Relaxed structures: Ia-3 Ho2O3(100) on P21/c TaON(100)

1 cell of Ho2O3(100) on 4 of TaON(100), with [010] along [010]; the film is strained by −1.5% and −4.2% in the plane and +3.0% along its normal. The learned potential PET-MAD placed the film on the substrate, for up to three pairs of terminations. DFT then relaxed up to 6 Å on each side of the interface, with the rest of the substrate held and the rest of the film rigid, and the same atoms of each slab alone.

The strained slab of Ia-3 Ho2O3(100) alone (64 Ho and 96 O atoms), relaxed in r2SCAN+rVV10:
160
Lattice="10.0627 0 0 0 10.3478 0 0 0 38.4" pbc="T T F"
O 1.073 7.335 7.291
Ho 7.046 4.411 8.54
Ho 2.471 8.324 8.492
Ho 10.002 6.508 8.826
Ho 4.771 1.211 9.021
O 6.447 2.636 9.344
O 3.141 10.196 9.354
O 1.288 5.065 9.717
O 8.375 7.728 9.653
O 8.608 4.824 9.763
O 5.865 5.363 9.792
O 3.775 7.38 9.799
O 1.065 7.927 10.067
O 5.965 0.034 10.203
O 3.64 2.428 10.226
O 9.816 1.184 10.43
Ho 2.088 0.998 11.036
Ho 7.533 1.419 11.04
Ho 0.157 3.723 11.021
Ho 9.479 9.092 11.03
Ho 2.32 6.332 11.136
Ho 7.369 6.471 11.11
Ho 4.549 8.945 11.122
Ho 5.058 3.814 11.168
O 6.068 7.874 12.195
O 8.643 2.893 12.278
O 3.587 4.891 12.253
O 0.959 9.93 12.322
O 3.676 0.177 12.435
O 5.943 2.26 12.444
O 1.392 2.499 12.494
O 0.776 5.281 12.496
O 8.828 7.504 12.486
O 8.211 10.307 12.521
O 6.374 5.089 12.589
O 3.298 7.705 12.629
Ho 9.842 1.228 13.408
Ho 4.828 6.39 13.481
Ho 7.311 3.526 13.826
Ho 2.258 4.099 13.806
Ho 7.35 8.693 13.798
Ho 2.317 9.268 13.826
Ho 4.806 1.221 14.081
Ho 9.841 6.4 14.127
O 3.239 2.555 14.997
O 8.27 5.073 14.998
O 1.344 7.729 14.998
O 6.379 10.245 14.997
O 0.84 0.207 15.094
O 8.776 2.248 15.094
O 3.746 5.376 15.095
O 5.868 7.425 15.096
O 6.022 2.7 15.406
O 0.99 4.922 15.409
O 8.627 7.88 15.408
O 3.595 10.099 15.406
Ho 2.293 1.227 16.499
Ho 7.326 1.225 16.499
Ho 4.479 3.809 16.497
Ho 9.508 3.809 16.5
Ho 2.293 6.401 16.498
Ho 7.324 6.402 16.5
Ho 0.108 8.993 16.5
Ho 5.138 8.992 16.499
O 0.989 2.703 17.593
O 6.021 4.923 17.591
O 3.597 7.879 17.59
O 8.627 10.097 17.592
O 5.873 0.205 17.905
O 3.744 2.25 17.905
O 8.776 5.377 17.903
O 0.84 7.424 17.903
O 8.269 2.556 18.001
O 3.239 5.073 18
O 6.377 7.729 18.001
O 1.348 10.244 18
Ho 9.84 1.225 18.864
Ho 4.808 6.402 18.859
Ho 2.294 3.49 19.205
Ho 7.32 4.137 19.204
Ho 2.297 8.664 19.203
Ho 7.32 9.31 19.205
Ho 4.809 1.227 19.549
Ho 9.84 6.4 19.545
O 6.375 2.556 20.408
O 1.348 5.071 20.408
O 8.27 7.729 20.407
O 3.239 10.246 20.409
O 8.778 0.202 20.506
O 0.836 2.251 20.506
O 5.872 5.381 20.504
O 3.745 7.422 20.504
O 3.595 2.706 20.819
O 8.626 4.925 20.816
O 0.99 7.874 20.816
O 6.021 10.096 20.82
Ho 2.292 1.228 21.91
Ho 7.324 1.227 21.908
Ho 0.106 3.819 21.909
Ho 5.14 3.819 21.91
Ho 2.294 6.399 21.909
Ho 7.324 6.401 21.91
Ho 4.477 8.983 21.91
Ho 9.511 8.983 21.908
O 8.628 2.705 23
O 3.596 4.923 23.002
O 6.021 7.876 23.003
O 0.989 10.097 23.001
O 3.745 0.203 23.313
O 5.871 2.25 23.313
O 0.841 5.379 23.315
O 8.775 7.424 23.315
O 1.345 2.555 23.411
O 6.38 5.071 23.41
O 3.238 7.73 23.412
O 8.27 10.247 23.411
Ho 9.839 1.228 24.269
Ho 4.809 6.399 24.274
Ho 7.373 3.535 24.632
Ho 2.307 4.1 24.617
Ho 7.297 8.707 24.616
Ho 2.257 9.272 24.645
Ho 4.792 1.234 24.94
Ho 9.839 6.4 25.021
O 6.324 10.27 25.818
O 0.784 0.125 25.949
O 8.851 2.351 25.936
O 3.247 2.541 25.858
O 1.413 7.661 25.936
O 8.216 5.135 25.953
O 3.683 5.376 25.99
O 5.931 7.441 25.995
O 8.665 8.043 26.125
O 6.039 2.736 26.175
O 0.973 4.732 26.172
O 3.545 10.098 26.234
Ho 2.249 1.169 27.346
Ho 7.303 1.282 27.323
Ho 4.592 3.824 27.282
Ho 5.05 9.02 27.337
Ho 2.093 6.21 27.44
Ho 7.516 6.627 27.433
Ho 0.137 8.883 27.45
Ho 9.457 3.915 27.46
O 9.858 6.426 28.058
O 5.999 5.18 28.299
O 3.628 7.619 28.313
O 8.548 10.037 28.416
O 5.821 0.244 28.669
O 3.783 2.276 28.672
O 8.318 2.566 28.745
O 1.004 2.801 28.741
O 1.255 10.255 28.82
O 6.481 7.78 29.139
O 3.132 5.035 29.226
Ho 4.84 6.42 29.504
Ho 9.68 1.122 29.666
Ho 2.597 3.193 29.968
Ho 7.117 9.664 30.02
O 8.535 0.293 31.214
